Relaxed point defects in Si2N2O (Cmc21)

Each is one defect in a periodic cell, named by the atoms that it adds and removes. Nearby atoms may have rearranged, and its site needn't be the most stable one. Unless it was free, the lattice is the bulk crystal's, which may come from another functional.

One O vacancy (N32O15Si32, charge +2), loosely relaxed in r2SCAN:
79
Lattice="8.885 -5.5016 0 -8.885 -5.5016 0 0 -5.5016 -9.7122" pbc="T T T"
N -2.52 -14.403 -9.13
N 2.517 -14.405 -9.131
N -6.898 -11.71 -9.103
N -1.934 -11.69 -9.104
N 1.934 -11.693 -9.105
N 6.894 -11.707 -9.103
N -2.503 -8.968 -9.107
N 2.509 -8.97 -9.106
O -4.452 -12.597 -8.575
O 4.451 -12.603 -8.576
O 0.002 -9.836 -8.603
Si -2.873 -12.876 -8.326
Si 2.872 -12.879 -8.325
Si -6.758 -10.27 -8.308
Si 6.758 -10.267 -8.308
Si -1.556 -10.187 -8.341
Si 1.559 -10.189 -8.341
Si -2.882 -7.507 -8.331
Si 2.883 -7.507 -8.33
N -2.509 -13.063 -6.663
N 2.508 -13.066 -6.662
N -6.863 -10.322 -6.664
N -1.931 -10.328 -6.67
N 1.934 -10.332 -6.67
N 6.865 -10.319 -6.664
N -2.476 -7.585 -6.674
N 2.474 -7.588 -6.673
O -0.001 -12.188 -6.173
O -4.424 -9.397 -6.185
O 4.426 -9.399 -6.186
O 0 -6.567 -6.211
Si -1.559 -11.832 -5.905
Si 1.559 -11.835 -5.905
Si -2.848 -9.094 -5.906
Si 2.849 -9.097 -5.906
Si -5.97 -9.035 -5.869
Si 5.971 -9.033 -5.87
Si -1.571 -6.345 -5.908
Si 1.571 -6.347 -5.908
N -1.936 -6.174 -4.251
N 1.936 -6.177 -4.251
N -1.931 -11.68 -4.234
N 1.93 -11.683 -4.234
N -6.376 -8.927 -4.225
N -2.504 -8.928 -4.237
N 2.507 -8.931 -4.237
N 6.377 -8.924 -4.227
O -4.445 -7.079 -3.75
O 4.445 -7.079 -3.751
O 0.001 -4.33 -3.769
O 0.001 -9.824 -3.745
Si -1.563 -10.164 -3.497
Si 1.565 -10.166 -3.497
Si -6.011 -7.407 -3.481
Si -2.876 -7.407 -3.502
Si 2.876 -7.41 -3.501
Si 6.011 -7.405 -3.481
Si -1.563 -4.664 -3.491
Si 1.563 -4.667 -3.491
N -1.932 -10.31 -1.816
N 1.933 -10.313 -1.816
N -6.38 -7.565 -1.808
N -2.509 -7.551 -1.828
N 2.508 -7.554 -1.827
N 6.378 -7.562 -1.808
N -1.926 -4.816 -1.821
N 1.928 -4.818 -1.82
O -0.001 -6.678 -1.311
O -4.438 -3.919 -1.304
O 4.439 -3.918 -1.31
O -0.002 -1.15 -1.22
Si -2.882 -9.061 -1.125
Si 2.883 -9.064 -1.126
Si -7.307 -6.326 -1.083
Si -1.565 -6.326 -1.071
Si 1.564 -6.328 -1.071
Si 7.304 -6.324 -1.083
Si -2.861 -3.588 -1.075
Si 2.863 -3.59 -1.075

One O vacancy (N32O15Si32, charge +1, atomic moments summing to 0.4 μB), loosely relaxed in r2SCAN:
79
Lattice="8.885 -5.5016 0 -8.885 -5.5016 0 0 -5.5016 -9.7122" pbc="T T T"
N -2.388 -14.409 -9.116
N 2.389 -14.409 -9.116
N -6.942 -11.695 -9.107
N -1.941 -11.668 -9.104
N 1.941 -11.669 -9.104
N 6.943 -11.695 -9.108
N -2.49 -8.934 -9.102
N 2.49 -8.934 -9.102
O -4.426 -12.653 -8.619
O 4.426 -12.651 -8.617
O 0 -9.833 -8.573
Si -2.843 -12.905 -8.342
Si 2.843 -12.905 -8.342
Si -7.237 -10.212 -8.326
Si -1.568 -10.166 -8.339
Si 1.568 -10.166 -8.34
Si 7.238 -10.212 -8.326
Si -2.884 -7.449 -8.34
Si 2.884 -7.45 -8.34
N -2.491 -13.066 -6.673
N 2.491 -13.066 -6.673
N -6.975 -10.318 -6.657
N -1.955 -10.316 -6.671
N 1.955 -10.317 -6.671
N 6.975 -10.317 -6.657
N -2.52 -7.565 -6.667
N 2.52 -7.565 -6.668
O 0 -12.143 -6.176
O -4.463 -9.418 -6.182
O 4.463 -9.418 -6.182
O 0 -6.686 -6.174
Si -1.569 -11.82 -5.915
Si 1.569 -11.821 -5.915
Si -6.022 -9.062 -5.908
Si -2.89 -9.087 -5.915
Si 2.89 -9.087 -5.916
Si 6.022 -9.062 -5.908
Si -1.566 -6.354 -5.903
Si 1.566 -6.355 -5.903
N -1.94 -11.684 -4.243
N 1.94 -11.684 -4.243
N -6.39 -8.927 -4.244
N -2.512 -8.934 -4.245
N 2.513 -8.934 -4.245
N 6.391 -8.927 -4.244
N -1.941 -6.18 -4.243
N 1.941 -6.181 -4.243
O 0.001 -9.833 -3.765
O -4.44 -7.089 -3.74
O 4.441 -7.09 -3.74
O 0.001 -4.347 -3.719
Si -1.566 -10.169 -3.504
Si 1.567 -10.17 -3.504
Si -6.01 -7.417 -3.491
Si -2.872 -7.42 -3.491
Si 2.872 -7.42 -3.491
Si 6.01 -7.417 -3.492
Si -1.574 -4.667 -3.485
Si 1.575 -4.667 -3.486
N -1.92 -10.324 -1.824
N 1.92 -10.325 -1.824
N -6.364 -7.571 -1.814
N -2.487 -7.567 -1.821
N 2.486 -7.567 -1.821
N 6.364 -7.57 -1.814
N -1.973 -4.815 -1.822
N 1.973 -4.815 -1.822
O 0 -6.624 -1.316
O 0 -1.183 -1.295
O -4.475 -3.909 -1.237
O 4.475 -3.909 -1.237
Si -2.833 -9.077 -1.078
Si 2.833 -9.077 -1.079
Si -7.312 -6.343 -1.085
Si -1.574 -6.314 -1.067
Si 1.573 -6.314 -1.067
Si 7.312 -6.343 -1.085
Si -2.891 -3.581 -1.054
Si 2.892 -3.582 -1.055

One N vacancy (N31O16Si32, charge -3), loosely relaxed in r2SCAN:
79
Lattice="8.885 -5.5016 0 -8.885 -5.5016 0 0 -5.5016 -9.7122" pbc="T T T"
N 2.45 -14.38 -9.155
N -6.773 -11.635 -9.175
N 1.952 -11.625 -9.175
N 2.436 -8.905 -9.176
N -2.371 -14.486 -9.073
N -1.939 -11.704 -9.073
N 6.995 -11.717 -9.06
N -2.544 -8.944 -9.078
O 4.433 -12.544 -8.658
O -4.381 -12.755 -8.608
O -0.044 -9.849 -8.565
O 0.132 -15.388 -8.38
Si 2.835 -12.915 -8.395
Si 1.56 -10.142 -8.39
Si 2.881 -7.414 -8.371
Si -2.816 -12.991 -8.323
Si -1.613 -10.179 -8.313
Si 7.457 -10.22 -8.27
Si -2.915 -7.415 -8.323
Si -7.107 -10.277 -7.995
N 2.526 -12.96 -6.71
N -2.026 -10.335 -6.651
N 1.934 -10.267 -6.718
N 2.535 -7.559 -6.712
N -2.447 -13.125 -6.648
N 6.96 -10.398 -6.621
N -2.634 -7.596 -6.636
O -0.001 -12.073 -6.164
O 4.462 -9.436 -6.152
O -4.577 -9.495 -6.144
Si -6.297 -9.163 -6.05
O -0.094 -7 -6.052
Si 1.422 -6.18 -6.092
Si 1.601 -11.78 -5.958
Si 2.873 -9.038 -5.964
Si -1.578 -11.831 -5.906
Si -3.043 -9.123 -5.899
Si 6.036 -9.139 -5.893
Si -1.585 -6.439 -5.871
N 1.947 -11.648 -4.278
N 2.506 -8.938 -4.285
N 1.945 -6.226 -4.33
N -1.947 -11.703 -4.23
N -2.573 -8.952 -4.218
N 6.383 -8.962 -4.216
N -6.264 -8.853 -4.238
N -1.927 -6.205 -4.192
Si 1.605 -4.64 -3.754
O -0.029 -9.843 -3.746
O 4.455 -7.125 -3.728
O -4.409 -6.956 -3.674
O -0.011 -4.288 -3.632
Si -1.598 -10.178 -3.487
Si 1.569 -10.15 -3.527
Si -5.985 -7.378 -3.517
Si 2.847 -7.413 -3.549
Si 6.016 -7.448 -3.472
Si -1.552 -4.689 -3.457
Si -2.878 -7.424 -3.449
N 1.986 -4.796 -1.956
N 1.934 -10.281 -1.867
N -6.369 -7.522 -1.851
N 2.484 -7.548 -1.875
N -1.95 -10.35 -1.805
N -2.467 -7.601 -1.78
N 6.417 -7.584 -1.797
N -1.989 -4.837 -1.786
O 0.005 -6.603 -1.32
O -4.471 -3.867 -1.337
O 0.04 -1.124 -1.279
Si 1.603 -6.263 -1.151
O 4.458 -3.88 -1.233
Si 2.819 -9.037 -1.061
Si -7.249 -6.274 -1.061
Si 2.843 -3.559 -1.139
Si -2.845 -9.108 -1.015
Si -1.563 -6.332 -1.038
Si 7.351 -6.346 -1.031
Si -2.907 -3.584 -1.044

One N vacancy (N31O16Si32, charge +1), loosely relaxed in r2SCAN:
79
Lattice="8.885 -5.5016 0 -8.885 -5.5016 0 0 -5.5016 -9.7122" pbc="T T T"
N -2.439 -14.441 -9.109
N 2.516 -14.43 -9.089
N -6.895 -11.667 -9.081
N -1.934 -11.691 -9.106
N 1.945 -11.677 -9.111
N 6.974 -11.686 -9.087
N -2.505 -8.938 -9.1
N 2.489 -8.931 -9.112
O -4.417 -12.64 -8.612
O 4.456 -12.578 -8.567
O -0.007 -9.84 -8.595
O 0.043 -15.349 -8.375
Si -2.839 -12.94 -8.351
Si 2.883 -12.903 -8.361
Si -1.577 -10.181 -8.352
Si 1.56 -10.169 -8.357
Si 2.901 -7.44 -8.366
Si -7.266 -10.17 -8.312
Si 7.32 -10.182 -8.311
Si -2.853 -7.425 -8.345
N -2.501 -13.084 -6.673
N 2.477 -13.082 -6.688
N -1.951 -10.339 -6.679
N 1.928 -10.313 -6.68
N 6.874 -10.335 -6.665
N -2.487 -7.593 -6.667
N 2.513 -7.544 -6.69
O -0.007 -12.168 -6.177
O -4.469 -9.465 -6.211
O 4.418 -9.393 -6.166
O 0.004 -6.512 -6.211
Si -1.58 -11.846 -5.919
Si 1.549 -11.818 -5.92
Si -6 -9.054 -5.928
Si -2.873 -9.109 -5.924
Si 2.857 -9.078 -5.916
Si 5.989 -9.078 -5.909
Si 1.572 -6.358 -5.924
Si -1.609 -6.32 -5.912
N 1.939 -11.669 -4.254
N -6.431 -8.928 -4.279
N 2.475 -8.912 -4.253
N 1.965 -6.153 -4.282
N -1.936 -11.701 -4.246
N -2.531 -8.963 -4.248
N 6.364 -8.946 -4.238
N -1.946 -6.206 -4.24
O -4.453 -7.125 -3.762
O -0.019 -4.365 -3.751
O -0.012 -9.838 -3.742
O 4.449 -7.089 -3.731
Si -1.58 -10.19 -3.493
Si 1.557 -10.161 -3.491
Si -6.027 -7.408 -3.501
Si -2.881 -7.447 -3.491
Si 2.884 -7.418 -3.493
Si 6.021 -7.43 -3.482
Si -1.594 -4.686 -3.489
Si 1.548 -4.663 -3.492
N -1.937 -10.334 -1.819
N 1.941 -10.314 -1.818
N -6.385 -7.571 -1.825
N -2.502 -7.583 -1.822
N 2.492 -7.565 -1.822
N 6.399 -7.575 -1.811
N -1.953 -4.828 -1.818
N 1.947 -4.818 -1.834
O -0.001 -6.653 -1.326
O -4.442 -3.898 -1.313
O 4.452 -3.914 -1.286
O 0.018 -1.155 -1.271
Si -2.854 -9.094 -1.06
Si 2.875 -9.081 -1.071
Si -7.299 -6.321 -1.059
Si -1.576 -6.338 -1.07
Si 1.565 -6.325 -1.07
Si 7.324 -6.335 -1.055
Si -2.867 -3.582 -1.061
Si 2.88 -3.584 -1.07

One N vacancy (N31O16Si32, charge -1), loosely relaxed in r2SCAN:
79
Lattice="8.885 -5.5016 0 -8.885 -5.5016 0 0 -5.5016 -9.7122" pbc="T T T"
N 1.947 -11.613 -9.174
N 2.452 -8.897 -9.173
N -2.388 -14.485 -9.076
N 2.476 -14.383 -9.08
N -1.927 -11.705 -9.084
N -6.77 -11.59 -9.062
N -2.534 -8.947 -9.08
N 7.015 -11.709 -9.048
O 4.465 -12.523 -8.717
O -4.372 -12.732 -8.599
O -0.032 -9.828 -8.606
Si 2.884 -12.857 -8.421
Si 1.552 -10.127 -8.39
Si 2.914 -7.43 -8.376
O 0.103 -15.333 -8.32
Si -2.801 -12.984 -8.327
Si -1.593 -10.182 -8.334
Si 7.419 -10.211 -8.262
Si -2.892 -7.418 -8.342
Si -7.196 -10.205 -7.928
N -2.442 -13.121 -6.652
N 2.638 -12.876 -6.717
N -1.957 -10.346 -6.659
N 1.91 -10.251 -6.715
N -2.63 -7.597 -6.654
N 2.535 -7.596 -6.721
N 6.956 -10.388 -6.606
O 0.036 -12.147 -6.183
O 4.458 -9.436 -6.168
O -4.488 -9.492 -6.145
Si -6.063 -9 -6.127
Si 1.402 -6.41 -6.118
Si 1.607 -11.759 -5.955
O -0.14 -7.012 -5.996
Si -1.54 -11.852 -5.908
Si -2.928 -9.127 -5.906
Si 2.884 -9.07 -5.942
Si 6.028 -9.121 -5.89
Si -1.644 -6.428 -5.861
N -6.521 -8.878 -4.408
N 1.944 -6.157 -4.401
N 1.954 -11.625 -4.278
N 2.502 -8.91 -4.275
N -1.909 -11.71 -4.233
N -2.52 -8.971 -4.231
N 6.357 -8.946 -4.213
N -2.036 -6.209 -4.201
O -0.052 -4.407 -3.751
O 0.002 -9.832 -3.713
O -4.485 -7.187 -3.733
O 4.449 -7.067 -3.715
Si -6.083 -7.426 -3.553
Si 2.847 -7.375 -3.56
Si 1.553 -4.675 -3.622
Si -1.563 -10.19 -3.477
Si 1.588 -10.136 -3.489
Si -2.918 -7.474 -3.456
Si 6.016 -7.424 -3.468
Si -1.62 -4.706 -3.471
N -6.405 -7.543 -1.859
N 2.46 -7.538 -1.876
N 1.971 -4.794 -1.936
N -1.935 -10.35 -1.802
N 1.962 -10.283 -1.824
N -2.504 -7.601 -1.787
N 6.433 -7.573 -1.797
N -1.994 -4.831 -1.796
O -0.014 -6.598 -1.343
O 4.453 -3.903 -1.257
O -4.467 -3.832 -1.313
O 0.062 -1.116 -1.21
Si -1.588 -6.335 -1.054
Si 1.569 -6.279 -1.132
Si 2.861 -3.557 -1.122
Si -2.846 -9.117 -1.02
Si 2.832 -9.027 -1.031
Si -7.24 -6.26 -1.002
Si 7.363 -6.34 -1.02
Si -2.895 -3.57 -1.045

One N vacancy (N31O16Si32, charge -2, atomic moments summing to 0.4 μB), loosely relaxed in r2SCAN:
79
Lattice="8.885 -5.5016 0 -8.885 -5.5016 0 0 -5.5016 -9.7122" pbc="T T T"
N 1.947 -11.615 -9.166
N 2.45 -8.903 -9.166
N -2.362 -14.487 -9.075
N 2.469 -14.372 -9.114
N -1.936 -11.704 -9.079
N 7.02 -11.716 -9.058
N -6.794 -11.631 -9.134
N -2.543 -8.945 -9.082
O 4.458 -12.518 -8.696
O -4.375 -12.751 -8.602
O -0.042 -9.836 -8.584
Si 2.87 -12.878 -8.41
Si 1.552 -10.129 -8.386
Si 2.896 -7.413 -8.376
O 0.144 -15.386 -8.341
Si -2.806 -12.992 -8.327
Si -1.608 -10.179 -8.326
Si 7.462 -10.219 -8.267
Si -2.897 -7.412 -8.338
Si -7.123 -10.259 -7.916
N -2.442 -13.126 -6.651
N 2.608 -12.896 -6.712
N -2.001 -10.343 -6.658
N 1.916 -10.254 -6.713
N -2.624 -7.598 -6.651
N 2.527 -7.585 -6.718
N 6.962 -10.396 -6.617
O 0.02 -12.109 -6.179
O 4.459 -9.435 -6.161
O -4.539 -9.463 -6.105
Si -6.181 -9.056 -6.109
Si 1.421 -6.316 -6.121
Si 1.606 -11.765 -5.958
Si 2.878 -9.055 -5.953
O -0.112 -7.012 -6.017
Si -1.558 -11.844 -5.91
Si -2.984 -9.121 -5.9
Si 6.034 -9.134 -5.896
Si -1.612 -6.435 -5.867
N 1.957 -6.15 -4.379
N 1.956 -11.629 -4.28
N -6.457 -8.866 -4.334
N 2.498 -8.909 -4.282
N -1.924 -11.709 -4.233
N -2.535 -8.964 -4.227
N 6.369 -8.955 -4.218
N -1.993 -6.21 -4.2
O -0.01 -9.836 -3.731
O -4.457 -7.11 -3.716
O 4.451 -7.087 -3.723
O -0.037 -4.376 -3.691
Si 2.844 -7.376 -3.563
Si 1.574 -4.657 -3.617
Si -1.575 -10.187 -3.483
Si 1.582 -10.137 -3.507
Si -2.901 -7.458 -3.454
Si -6.05 -7.413 -3.543
Si 6.015 -7.435 -3.473
Si -1.599 -4.704 -3.465
N -6.387 -7.541 -1.861
N 2.46 -7.537 -1.883
N 1.979 -4.795 -1.918
N -1.941 -10.351 -1.806
N 1.947 -10.281 -1.847
N -2.488 -7.602 -1.784
N 6.42 -7.579 -1.8
N -2 -4.835 -1.793
O -0.009 -6.594 -1.329
O -4.475 -3.842 -1.332
O 0.047 -1.126 -1.279
O 4.461 -3.894 -1.242
Si 1.58 -6.279 -1.125
Si 2.862 -3.553 -1.115
Si -2.838 -9.115 -1.016
Si 2.819 -9.029 -1.042
Si -7.251 -6.273 -1.041
Si -1.582 -6.332 -1.046
Si 7.359 -6.346 -1.032
Si -2.908 -3.575 -1.046

One N vacancy (N31O16Si32, charge -4, atomic moments summing to 0.3 μB), loosely relaxed in r2SCAN:
79
Lattice="8.885 -5.5016 0 -8.885 -5.5016 0 0 -5.5016 -9.7122" pbc="T T T"
N -6.825 -11.643 -9.151
N -2.473 -14.467 -9.084
N 2.455 -14.413 -9.122
N -1.932 -11.694 -9.083
N 1.962 -11.65 -9.143
N 6.939 -11.704 -9.092
N -2.509 -8.936 -9.089
N 2.475 -8.911 -9.144
O 0.034 -15.359 -8.698
O -4.405 -12.661 -8.61
O 4.429 -12.582 -8.65
O -0.011 -9.853 -8.591
Si 2.835 -12.956 -8.352
Si 1.591 -10.158 -8.372
Si -2.851 -12.957 -8.336
Si -1.577 -10.172 -8.326
Si 7.403 -10.198 -8.337
Si -2.913 -7.417 -8.33
Si 2.863 -7.39 -8.339
Si -7.282 -10.257 -7.984
N -2.455 -13.098 -6.665
N 2.546 -13.009 -6.68
N 6.991 -10.361 -6.658
N -1.96 -10.314 -6.659
N 1.941 -10.278 -6.695
N -2.576 -7.566 -6.657
N 2.54 -7.528 -6.684
O -4.487 -9.443 -6.174
O 4.467 -9.425 -6.164
O 0.013 -12.098 -6.148
Si -6.257 -9.367 -6.052
Si 1.629 -11.822 -5.952
Si 2.869 -9.014 -5.955
O -0.054 -6.968 -5.999
Si 1.461 -6.007 -6.044
Si -1.56 -11.823 -5.915
Si -2.97 -9.088 -5.915
Si 6.041 -9.122 -5.919
Si -1.533 -6.404 -5.89
N 1.947 -11.683 -4.264
N 2.537 -8.973 -4.262
N -1.962 -11.684 -4.243
N -6.262 -8.911 -4.234
N -2.518 -8.923 -4.232
N 6.385 -8.939 -4.237
N 1.811 -6.323 -4.183
N -1.951 -6.163 -4.217
O -0.007 -9.869 -3.726
O 4.43 -7.115 -3.728
O -4.418 -6.995 -3.662
Si 1.599 -4.691 -3.741
O -0.011 -4.255 -3.626
Si -1.585 -10.167 -3.491
Si 1.593 -10.182 -3.514
Si -5.999 -7.43 -3.517
Si -2.869 -7.404 -3.47
Si 2.822 -7.442 -3.507
Si 5.995 -7.431 -3.49
Si -1.549 -4.664 -3.47
N 1.948 -10.298 -1.851
N 1.965 -4.806 -1.91
N -1.969 -10.335 -1.817
N -2.461 -7.584 -1.797
N 2.524 -7.571 -1.819
N 6.403 -7.58 -1.815
N -6.397 -7.536 -1.843
N -1.97 -4.829 -1.795
O 0.017 -6.631 -1.297
O -4.455 -3.902 -1.312
O 4.44 -3.861 -1.289
O 0.017 -1.119 -1.292
Si 1.618 -6.286 -1.122
Si 2.825 -3.563 -1.122
Si -2.873 -9.086 -1.039
Si 2.833 -9.066 -1.021
Si -7.268 -6.283 -1.042
Si -1.547 -6.328 -1.047
Si 7.33 -6.334 -1.046
Si -2.894 -3.583 -1.048

One Si vacancy (N32O16Si31, charge -4), loosely relaxed in r2SCAN:
79
Lattice="8.885 -5.5016 0 -8.885 -5.5016 0 0 -5.5016 -9.7122" pbc="T T T"
N -2.716 -14.446 -9.087
N -1.992 -11.671 -9.111
N 1.929 -11.75 -9.084
N 6.983 -11.659 -9.121
N 2.584 -9.039 -9.072
N -5.968 -8.938 -9.077
N -2.518 -8.893 -9.12
N 1.736 -6.406 -9.075
O -0.13 -15.023 -8.956
O 0.002 -9.886 -8.586
O -4.513 -12.524 -8.545
O 4.484 -12.355 -8.453
Si -2.963 -12.917 -8.359
Si -1.592 -10.153 -8.366
Si 1.603 -10.232 -8.35
Si 7.414 -10.066 -8.438
Si 2.769 -7.41 -8.353
Si -2.868 -7.342 -8.351
Si 2.939 -12.997 -8.346
N -2.509 -13.059 -6.689
N -1.957 -10.304 -6.69
N 1.951 -10.345 -6.664
N 7.004 -10.305 -6.707
N -2.476 -7.556 -6.683
N 2.53 -13.066 -6.646
N 2.504 -7.606 -6.642
N 1.815 -4.807 -6.451
O -0.007 -12.123 -6.13
O -4.444 -9.387 -6.143
O 4.471 -9.431 -6.116
O -0.002 -6.797 -6.071
Si -6.082 -9.142 -5.952
Si 1.6 -11.862 -5.912
Si -1.585 -11.817 -5.938
Si -2.89 -9.052 -5.937
Si 2.876 -9.096 -5.913
Si 6.056 -9.094 -5.948
Si -1.529 -6.316 -5.946
Si 1.573 -6.309 -5.928
N -1.985 -11.653 -4.268
N -2.472 -8.9 -4.263
N 6.445 -8.911 -4.265
N -1.96 -6.149 -4.261
N 1.937 -11.719 -4.23
N -6.319 -8.958 -4.202
N 2.509 -8.999 -4.234
N 1.907 -6.281 -4.184
O 0.007 -9.878 -3.689
O 4.432 -7.151 -3.732
O -4.444 -7.071 -3.694
O 0.035 -4.354 -3.708
Si -1.581 -10.157 -3.487
Si -6.026 -7.457 -3.455
Si 2.846 -7.491 -3.462
Si -2.87 -7.397 -3.497
Si 6.013 -7.419 -3.498
Si -1.535 -4.66 -3.493
Si 1.624 -4.722 -3.52
Si 1.597 -10.222 -3.431
N 2.004 -10.352 -1.789
N -2.019 -10.3 -1.84
N -6.446 -7.591 -1.81
N -2.492 -7.556 -1.824
N 2.488 -7.627 -1.807
N 6.402 -7.544 -1.83
N 1.951 -4.866 -1.811
N -1.904 -4.802 -1.815
O -4.392 -3.924 -1.51
O -0.021 -1.08 -1.48
O 4.403 -3.863 -1.423
O -0.003 -6.651 -1.304
Si -2.931 -9.063 -1.06
Si -1.564 -6.325 -1.057
Si 7.338 -6.282 -1.07
Si -2.878 -3.559 -1.093
Si 2.831 -3.586 -1.059
Si 2.932 -9.124 -0.966
Si 1.592 -6.385 -1.045
Si -7.348 -6.315 -0.958

One Si vacancy (N32O16Si31, charge -3, atomic moments summing to 0.7 μB), loosely relaxed in r2SCAN:
79
Lattice="8.885 -5.5016 0 -8.885 -5.5016 0 0 -5.5016 -9.7122" pbc="T T T"
N -2.623 -14.432 -9.093
N -1.981 -11.664 -9.113
N 1.927 -11.722 -9.08
N 6.943 -11.679 -9.127
N 2.545 -8.993 -9.065
N -6.026 -8.931 -9.077
N -2.537 -8.902 -9.118
N 1.735 -6.435 -9.061
O -0.063 -15.253 -9.019
O -4.487 -12.542 -8.563
O -0.006 -9.86 -8.584
Si -2.925 -12.914 -8.359
O 4.465 -12.369 -8.444
Si -1.598 -10.146 -8.365
Si 7.423 -10.123 -8.447
Si 2.92 -12.986 -8.349
Si 1.582 -10.216 -8.336
Si -2.891 -7.36 -8.349
Si 2.821 -7.422 -8.303
N -2.508 -13.056 -6.688
N -1.957 -10.303 -6.689
N 1.949 -10.341 -6.656
N 7.025 -10.303 -6.719
N -2.469 -7.558 -6.687
N 2.512 -13.068 -6.649
N 2.523 -7.616 -6.619
N -6.98 -10.361 -6.525
O -0.009 -12.13 -6.14
O -4.436 -9.37 -6.138
O 4.481 -9.447 -6.129
O 0.006 -6.776 -6.075
Si -6.06 -9.128 -5.963
Si 6.065 -9.095 -5.955
Si 1.59 -11.86 -5.908
Si -1.584 -11.813 -5.936
Si 2.893 -9.116 -5.896
Si -2.877 -9.049 -5.932
Si -1.532 -6.318 -5.947
Si 1.581 -6.337 -5.915
N -1.975 -11.652 -4.267
N -2.47 -8.898 -4.261
N 6.443 -8.91 -4.274
N -1.976 -6.148 -4.27
N 1.93 -11.706 -4.225
N -6.365 -8.955 -4.222
N 2.517 -8.989 -4.223
N 1.917 -6.255 -4.191
O 0.007 -9.864 -3.683
O -4.46 -7.097 -3.689
O 4.437 -7.136 -3.745
O 0.023 -4.369 -3.718
Si -1.58 -10.154 -3.488
Si -6.045 -7.45 -3.456
Si 2.859 -7.473 -3.464
Si -2.878 -7.398 -3.499
Si 6.016 -7.417 -3.507
Si -1.551 -4.662 -3.498
Si 1.606 -4.714 -3.495
Si 1.591 -10.207 -3.43
N -2.025 -10.303 -1.844
N 1.994 -10.329 -1.779
N -6.457 -7.571 -1.791
N -2.491 -7.55 -1.828
N 2.49 -7.602 -1.811
N 6.394 -7.55 -1.839
N -1.915 -4.8 -1.82
N 1.949 -4.845 -1.8
O -4.404 -3.917 -1.498
O -0.037 -1.089 -1.454
O 4.408 -3.843 -1.367
O -0.001 -6.642 -1.301
Si -2.91 -9.055 -1.061
Si -1.566 -6.317 -1.063
Si 7.309 -6.288 -1.072
Si -2.885 -3.56 -1.094
Si 2.928 -9.096 -0.969
Si 1.59 -6.37 -1.04
Si -7.379 -6.279 -0.983
Si 2.832 -3.569 -1.048

One interstitial O atom (N32O17Si32, charge -2), loosely relaxed in r2SCAN:
81
Lattice="8.885 -5.5016 0 -8.885 -5.5016 0 0 -5.5016 -9.7122" pbc="T T T"
N -2.049 -11.703 -9.186
N -2.464 -14.499 -9.101
N 2.507 -14.447 -9.076
N -6.924 -11.703 -9.092
N 1.998 -11.678 -9.069
N 6.974 -11.718 -9.114
N -2.471 -8.956 -9.137
N 2.575 -8.927 -9.021
O 4.468 -12.636 -8.58
O 0.004 -9.931 -8.605
O 0.026 -15.394 -8.536
Si -3.135 -12.954 -8.544
Si -1.592 -10.248 -8.399
Si 7.32 -10.191 -8.359
Si -2.832 -7.452 -8.377
Si 2.891 -12.935 -8.326
Si -7.289 -10.203 -8.323
Si 1.597 -10.168 -8.329
Si 2.875 -7.395 -8.233
O -4.533 -12.321 -7.892
N -2.44 -13.125 -6.778
N 2.506 -13.087 -6.656
N -1.951 -10.361 -6.725
N 6.875 -10.354 -6.705
N -2.474 -7.606 -6.706
N -6.917 -10.345 -6.647
N 1.941 -10.345 -6.646
N 2.303 -7.631 -6.611
O -4.434 -9.399 -6.166
O 0.006 -12.172 -6.126
O 4.407 -9.354 -6.136
O -0.04 -6.584 -6.126
Si -1.602 -11.888 -5.98
Si -2.845 -9.119 -5.958
Si 6.01 -9.051 -5.98
Si 1.572 -11.848 -5.897
Si -6.004 -9.097 -5.898
Si 2.825 -9.081 -5.88
Si -1.621 -6.326 -5.941
Si 1.531 -6.322 -5.854
N -1.971 -11.69 -4.289
N -2.461 -8.954 -4.307
N 6.401 -8.93 -4.291
N -1.978 -6.171 -4.285
N 1.982 -11.692 -4.231
N -6.384 -8.937 -4.236
N 2.481 -8.941 -4.197
N 1.934 -6.169 -4.186
O 0.001 -9.906 -3.737
O -4.41 -7.148 -3.699
O 4.433 -7.133 -3.735
O 0.009 -4.355 -3.711
Si -1.59 -10.192 -3.48
Si 1.569 -10.196 -3.461
Si -2.815 -7.461 -3.522
Si -5.993 -7.441 -3.467
Si 2.861 -7.423 -3.457
Si 6.018 -7.429 -3.519
Si -1.578 -4.673 -3.526
Si 1.591 -4.644 -3.401
N -2.293 -7.65 -1.94
N -1.967 -4.833 -1.865
N -1.955 -10.308 -1.821
N 1.942 -10.318 -1.788
N -6.398 -7.577 -1.824
N 2.499 -7.551 -1.783
N 6.406 -7.579 -1.847
N 1.974 -4.738 -1.737
O 4.46 -4.233 -1.588
O 0.04 -6.57 -1.25
O -4.447 -3.883 -1.311
O 0.007 -1.144 -1.312
Si -1.567 -6.353 -1.11
Si 7.308 -6.298 -1.091
Si -2.858 -3.586 -1.094
Si 2.865 -9.07 -1.043
Si -3.03 -8.99 -1.033
Si -7.301 -6.351 -1.05
Si 1.616 -6.255 -1.032
Si 3.124 -3.475 -0.976
O -4.194 -7.785 -0.302
